Crystal record: Tl2AgRhH6 (P-3m1)

This crystal was built from Rb2AgRhH6 (P-3m1; itself a constructed crystal) by replacing Rb by Tl.

The geometry is from HSE06 (our DFT code, 420 eV cutoff) under symmetry constraints. Single-point runs followed with G0W0@HSE06 (VASP). Values from r2SCAN (our DFT code) follow a separate relaxation.

Computing times, on virtual CPUs of a shared AMD EPYC server
Method | k-points | One run
HSE06 (our DFT code) | 5×5×5 | 35 s on 2 CPUs
HSE06 (VASP) | 3×3×3 | not given
r2SCAN (our DFT code) | 5×5×5 | 21 s on 1 CPU
LAK (VASP) | 5×5×5 | not given
OFR2 (VASP) | 5×5×5 | not given
HISS (our DFT code) | 3×3×3 | 35 s on 1 CPU
G0W0@HSE06 (VASP) | 2×2×2 | not given
evGW0@r2SCAN (VASP) | 2×2×2 | not given
G0W0+BSE (VASP) | 5×5×5 | not given
PBEsol+DMFT (w2dynamics) | 6×8×8 | not given
One run is the wall time to compute the 10-atom cell from scratch, at fixed geometry with those k-points, plus any analysis of its bands, orbitals and charges, which differs between methods. Semilocal runs correct the energies, forces and stresses of HSE06 (VASP) and HISS (our DFT code) for a coarse k-mesh, and a single run's time leaves them out. The time of a method with +BSE in its name includes its semilocal bands and screening, but not the run whose gap it borrows. DMFT's k-points and times are for primitive cells, which can have fewer atoms, and one run covers its bands and all the iterations of its loop.

A machine-learned potential finds that this structure, once disturbed, distorts and gains at least 6 meV per atom. The G0W0@HSE06 k-mesh misses a band edge, which was reached by a step of 0.14 eV along the r2SCAN bands. Spin-orbit coupling is left out of the properties listed below, though the crystal holds Tl.

The crystal is trigonal (P-3m1). Its primitive cell in POSCAR format:
Tl2AgRhH6
1.0
2.8168 -4.8788 0
2.8168 4.8788 0
0 0 5.3383
H Tl Rh Ag
6 2 1 1
Direct
0.1406 0.8594 0.8238
0.8594 0.1406 0.1762
0.1406 0.2812 0.8238
0.8594 0.7188 0.1762
0.7188 0.8594 0.8238
0.2812 0.1406 0.1762
0.3333 0.6667 0.2398
0.6667 0.3333 0.7602
0 0 0
0 0 0.5

Property | Method and value
Band gap (eV) | HSE06 gives 2.33, G0W0@HSE06 gives 2.85, r2SCAN gives 1.98
Formation energy (eV/atom) | HSE06 gives 0.015, r2SCAN gives 0.052
Volume per atom (Å³) | HSE06 gives 14.67, r2SCAN gives 14.08
Harmonic-mean electron mass (m_e) | r2SCAN gives 0.491

In HSE06 the gap is indirect; the valence edge is mainly H s, Tl s and Ag d. The self-consistent evGW0@r2SCAN in the program VASP gives a band gap of 2.75 eV. Dynamical mean-field theory (PBEsol+DMFT in w2dynamics; U = 4.5 eV and J = 0.67 eV on Rh d) describes the paramagnet at 600 K. Such results depend on U and J, and a gap is typically 0.6 eV off. The paramagnet is an insulator, whose states are 5% Rh d just below the gap and 17% just above. It has a gap of about 1.5 eV and no large unscreened d moment. Excitons were added by the Bethe-Salpeter equation (G0W0+BSE, in VASP), on r2SCAN bands moved rigidly to the gap of G0W0@HSE06. The equation's k-mesh and limited bands can put its refractive index 5% off, or 10% near the absorption edge. Too narrow a borrowed gap puts the excitons too low by as much, and an index too high. In G0W0+BSE, the mean refractive index at 589 nm is 2.81.

At 0 K, HSE06 finds it unstable, with imaginary vibration at the zone centre (down to 139i cm⁻¹).